Relaxed structures from a DFT study of atomic F adsorbed on Ge(100)-(2×1), with one SH and one H on each dimer, and every SH on the same side of the row

They can include metastable forms and reference structures, such as a clean host or a free molecule. Learned potentials proposed many of the starting structures, and made any amorphous part.

A slab (FGe56H24S4, net moment 1 μB), relaxed in r2SCAN+rVV10 with the first 32 atoms held:
85
Lattice="11.3135 0 0 0 11.3135 0 0 0 29" pbc="T T F"
H 3.677 0.849 5.008
H 9.332 0.846 5.002
H 4.809 1.98 5.006
H 10.468 1.982 5.001
H 0.847 3.673 5.001
H 6.505 3.678 5.008
H 1.982 4.81 5.002
H 7.637 4.81 5.006
H 3.675 6.502 5
H 9.333 6.506 5.008
H 4.812 7.638 5.001
H 10.465 7.64 5.005
H 0.85 9.334 5.009
H 6.503 9.33 5.001
H 1.98 10.467 5.006
H 7.641 10.466 5
Ge 2.828 0 5.938
Ge 8.485 0 5.938
Ge 0 2.828 5.938
Ge 5.657 2.828 5.938
Ge 2.828 5.657 5.938
Ge 8.485 5.657 5.938
Ge 0 8.485 5.938
Ge 5.657 8.485 5.938
Ge 1.414 1.414 7.353
Ge 7.071 1.414 7.353
Ge 4.243 4.243 7.353
Ge 9.899 4.243 7.353
Ge 1.414 7.071 7.353
Ge 7.071 7.071 7.353
Ge 4.243 9.899 7.353
Ge 9.899 9.899 7.353
Ge 11.287 0.026 8.762
Ge 2.812 2.838 8.759
Ge 8.506 2.808 8.758
Ge 0.018 5.645 8.757
Ge 5.636 5.678 8.764
Ge 2.853 8.461 8.757
Ge 8.476 8.501 8.759
Ge 5.667 11.297 8.757
Ge 4.233 1.402 10.113
Ge 7.074 4.24 10.09
Ge 9.913 7.079 10.112
Ge 1.417 9.899 10.08
Ge 1.418 4.244 10.224
Ge 7.068 9.895 10.222
Ge 9.896 1.419 10.258
Ge 4.24 7.073 10.257
Ge 5.659 2.825 11.46
Ge 8.491 5.652 11.46
Ge 0.027 8.507 11.479
Ge 2.806 11.291 11.483
Ge 8.451 0.004 11.688
Ge 0 2.857 11.692
Ge 2.818 5.642 11.694
Ge 5.67 8.497 11.693
Ge 1.487 1.37 12.991
Ge 6.99 1.486 13.015
Ge 4.319 4.176 12.999
Ge 9.829 4.319 13.018
Ge 7.132 6.99 12.994
Ge 1.315 7.103 13.004
Ge 9.936 9.823 12.978
Ge 4.21 10 13.005
Ge 8.995 7.952 14.248
Ge 5.133 0.545 14.297
Ge 3.354 2.32 14.261
Ge 7.976 3.336 14.258
Ge 6.217 5.096 14.254
Ge 10.772 6.176 14.297
Ge 2.843 8.471 14.318
Ge 0.259 11.047 14.332
F 4.078 7.236 14.73
H 5.496 0.165 15.739
H 8.283 3.022 15.727
H 11.146 5.825 15.743
H 2.389 8.922 15.713
S 10.525 0.952 15.887
H 9.591 0.024 16.172
S 2.643 2.924 16.293
H 5.01 6.331 16.337
S 8.417 8.689 16.284
S 5.957 5.384 16.472
H 3.748 3.659 16.55
H 7.671 7.603 16.582

A slab (FGe56H24S4, net moment 1 μB), relaxed in r2SCAN+rVV10 with the first 32 atoms held:
85
Lattice="11.3135 0 0 0 11.3135 0 0 0 29" pbc="T T F"
H 3.677 0.849 5.008
H 9.332 0.846 5.002
H 4.809 1.98 5.006
H 10.468 1.982 5.001
H 0.847 3.673 5.001
H 6.505 3.678 5.008
H 1.982 4.81 5.002
H 7.637 4.81 5.006
H 3.675 6.502 5
H 9.333 6.506 5.008
H 4.812 7.638 5.001
H 10.465 7.64 5.005
H 0.85 9.334 5.009
H 6.503 9.33 5.001
H 1.98 10.467 5.006
H 7.641 10.466 5
Ge 2.828 0 5.938
Ge 8.485 0 5.938
Ge 0 2.828 5.938
Ge 5.657 2.828 5.938
Ge 2.828 5.657 5.938
Ge 8.485 5.657 5.938
Ge 0 8.485 5.938
Ge 5.657 8.485 5.938
Ge 1.414 1.414 7.353
Ge 7.071 1.414 7.353
Ge 4.243 4.243 7.353
Ge 9.899 4.243 7.353
Ge 1.414 7.071 7.353
Ge 7.071 7.071 7.353
Ge 4.243 9.899 7.353
Ge 9.899 9.899 7.353
Ge 11.287 0.026 8.764
Ge 2.811 2.836 8.759
Ge 8.507 2.807 8.758
Ge 0.016 5.647 8.756
Ge 5.635 5.68 8.762
Ge 2.852 8.462 8.759
Ge 8.477 8.502 8.759
Ge 5.663 11.299 8.756
Ge 4.224 1.395 10.119
Ge 7.072 4.241 10.087
Ge 9.919 7.088 10.115
Ge 1.417 9.902 10.085
Ge 1.408 4.24 10.217
Ge 7.068 9.904 10.214
Ge 9.896 1.419 10.261
Ge 4.24 7.073 10.258
Ge 5.664 2.815 11.452
Ge 8.499 5.651 11.451
Ge 0.051 8.495 11.493
Ge 2.816 11.269 11.503
Ge 8.446 0.004 11.686
Ge 0 2.861 11.696
Ge 2.812 5.638 11.685
Ge 5.67 8.503 11.685
Ge 1.509 1.393 12.988
Ge 6.987 1.49 13.025
Ge 4.316 4.169 12.975
Ge 9.82 4.323 13.024
Ge 7.139 6.995 12.973
Ge 1.357 7.116 13.036
Ge 9.917 9.802 12.961
Ge 4.197 9.96 13.042
Ge 6.207 5.106 14.221
Ge 11.255 0.044 14.284
Ge 5.135 0.529 14.299
Ge 3.371 2.323 14.275
Ge 7.973 3.338 14.279
Ge 10.79 6.175 14.292
Ge 9 7.94 14.251
Ge 2.601 8.71 14.382
F 10.025 1.252 14.728
H 3.317 7.989 15.553
H 5.498 0.173 15.747
H 11.137 5.827 15.746
H 8.271 3.043 15.751
H 4.879 6.54 16.132
S 2.63 2.953 16.288
S 8.433 8.76 16.261
S 0.729 10.663 16.265
S 5.777 5.567 16.392
H 11.06 9.752 16.445
H 3.709 3.727 16.539
H 7.849 7.62 16.685

A slab (FGe56H24S4, net moment 1 μB), relaxed in r2SCAN+rVV10 with the first 32 atoms held:
85
Lattice="11.3135 0 0 0 11.3135 0 0 0 29" pbc="T T F"
H 3.677 0.849 5.008
H 9.332 0.846 5.002
H 4.809 1.98 5.006
H 10.468 1.982 5.001
H 0.847 3.673 5.001
H 6.505 3.678 5.008
H 1.982 4.81 5.002
H 7.637 4.81 5.006
H 3.675 6.502 5
H 9.333 6.506 5.008
H 4.812 7.638 5.001
H 10.465 7.64 5.005
H 0.85 9.334 5.009
H 6.503 9.33 5.001
H 1.98 10.467 5.006
H 7.641 10.466 5
Ge 2.828 0 5.938
Ge 8.485 0 5.938
Ge 0 2.828 5.938
Ge 5.657 2.828 5.938
Ge 2.828 5.657 5.938
Ge 8.485 5.657 5.938
Ge 0 8.485 5.938
Ge 5.657 8.485 5.938
Ge 1.414 1.414 7.353
Ge 7.071 1.414 7.353
Ge 4.243 4.243 7.353
Ge 9.899 4.243 7.353
Ge 1.414 7.071 7.353
Ge 7.071 7.071 7.353
Ge 4.243 9.899 7.353
Ge 9.899 9.899 7.353
Ge 11.299 0.008 8.762
Ge 2.813 2.843 8.764
Ge 8.506 2.812 8.753
Ge 0.032 5.625 8.76
Ge 5.648 5.672 8.76
Ge 2.841 8.469 8.755
Ge 8.46 8.51 8.765
Ge 5.677 11.293 8.759
Ge 4.245 1.407 10.103
Ge 7.086 4.242 10.115
Ge 9.908 7.067 10.082
Ge 1.411 9.887 10.124
Ge 9.897 1.412 10.216
Ge 4.247 7.079 10.211
Ge 1.419 4.235 10.257
Ge 7.069 9.904 10.256
Ge 5.673 2.814 11.476
Ge 8.533 5.66 11.483
Ge 11.301 8.445 11.497
Ge 2.842 11.298 11.486
Ge 8.478 0.031 11.692
Ge 0.002 2.792 11.689
Ge 2.86 5.662 11.676
Ge 5.63 8.495 11.69
Ge 1.498 1.333 13.022
Ge 4.312 4.158 13
Ge 9.815 4.247 13.015
Ge 7.086 6.953 12.968
Ge 1.414 7.158 13.014
Ge 10.007 9.892 12.987
Ge 6.988 1.48 13.054
Ge 4.179 9.98 13.057
Ge 8.638 8.323 14.239
Ge 5.126 0.532 14.328
Ge 3.359 2.303 14.282
Ge 7.965 3.328 14.33
Ge 6.194 5.082 14.279
Ge 11.232 5.742 14.296
Ge 2.319 9.018 14.328
Ge 0.552 10.789 14.312
F 9.967 7.019 15.021
H 0.4 5.26 15.669
H 5.472 0.191 15.782
H 8.338 2.992 15.78
H 2.671 8.625 15.773
H 4.617 6.398 16.064
S 7.854 9.149 16.134
S 11.239 0.182 16.343
S 2.654 2.92 16.322
S 5.697 5.673 16.412
H 7.09 8.061 16.388
H 3.737 3.688 16.565
H 10.559 10.373 16.648

A slab (FGe56H24S4, net moment 1 μB), relaxed in r2SCAN+rVV10 with the first 32 atoms held:
85
Lattice="11.3135 0 0 0 11.3135 0 0 0 29" pbc="T T F"
H 3.677 0.849 5.008
H 9.332 0.846 5.002
H 4.809 1.98 5.006
H 10.468 1.982 5.001
H 0.847 3.673 5.001
H 6.505 3.678 5.008
H 1.982 4.81 5.002
H 7.637 4.81 5.006
H 3.675 6.502 5
H 9.333 6.506 5.008
H 4.812 7.638 5.001
H 10.465 7.64 5.005
H 0.85 9.334 5.009
H 6.503 9.33 5.001
H 1.98 10.467 5.006
H 7.641 10.466 5
Ge 2.828 0 5.938
Ge 8.485 0 5.938
Ge 0 2.828 5.938
Ge 5.657 2.828 5.938
Ge 2.828 5.657 5.938
Ge 8.485 5.657 5.938
Ge 0 8.485 5.938
Ge 5.657 8.485 5.938
Ge 1.414 1.414 7.353
Ge 7.071 1.414 7.353
Ge 4.243 4.243 7.353
Ge 9.899 4.243 7.353
Ge 1.414 7.071 7.353
Ge 7.071 7.071 7.353
Ge 4.243 9.899 7.353
Ge 9.899 9.899 7.353
Ge 11.293 0.02 8.764
Ge 2.809 2.849 8.764
Ge 8.513 2.802 8.756
Ge 0.023 5.634 8.759
Ge 5.636 5.679 8.764
Ge 2.852 8.464 8.759
Ge 8.463 8.505 8.766
Ge 5.681 11.289 8.76
Ge 4.239 1.41 10.091
Ge 7.083 4.243 10.082
Ge 9.899 7.064 10.089
Ge 1.416 9.9 10.091
Ge 9.896 1.411 10.257
Ge 1.409 4.241 10.256
Ge 4.248 7.081 10.256
Ge 7.06 9.893 10.259
Ge 5.694 2.807 11.442
Ge 8.488 5.652 11.464
Ge 0.012 8.468 11.451
Ge 2.847 11.294 11.464
Ge 11.307 2.827 11.723
Ge 2.832 5.668 11.713
Ge 5.648 8.492 11.743
Ge 8.473 11.308 11.718
Ge 4.331 4.153 12.949
Ge 1.493 1.329 12.984
Ge 6.987 1.481 13.037
Ge 9.809 4.309 13.028
Ge 7.128 6.973 13.008
Ge 1.347 7.153 13.027
Ge 9.966 9.805 12.979
Ge 4.157 9.975 13.057
Ge 5.116 0.532 14.307
Ge 3.351 2.326 14.263
Ge 7.964 3.327 14.307
Ge 6.187 5.112 14.342
Ge 10.816 6.154 14.277
Ge 9.036 7.905 14.268
Ge 2.29 9.016 14.311
Ge 0.503 10.786 14.259
F 5.489 8.454 15.357
H 8.354 2.943 15.74
H 11.17 5.804 15.728
H 5.408 7.543 15.711
H 5.495 0.179 15.75
H 2.627 8.645 15.758
S 2.616 3.025 16.242
H 7.435 8.876 16.209
S 11.155 0.229 16.252
S 5.431 5.662 16.276
H 3.632 3.919 16.391
S 8.652 8.337 16.429
H 10.325 10.498 16.473
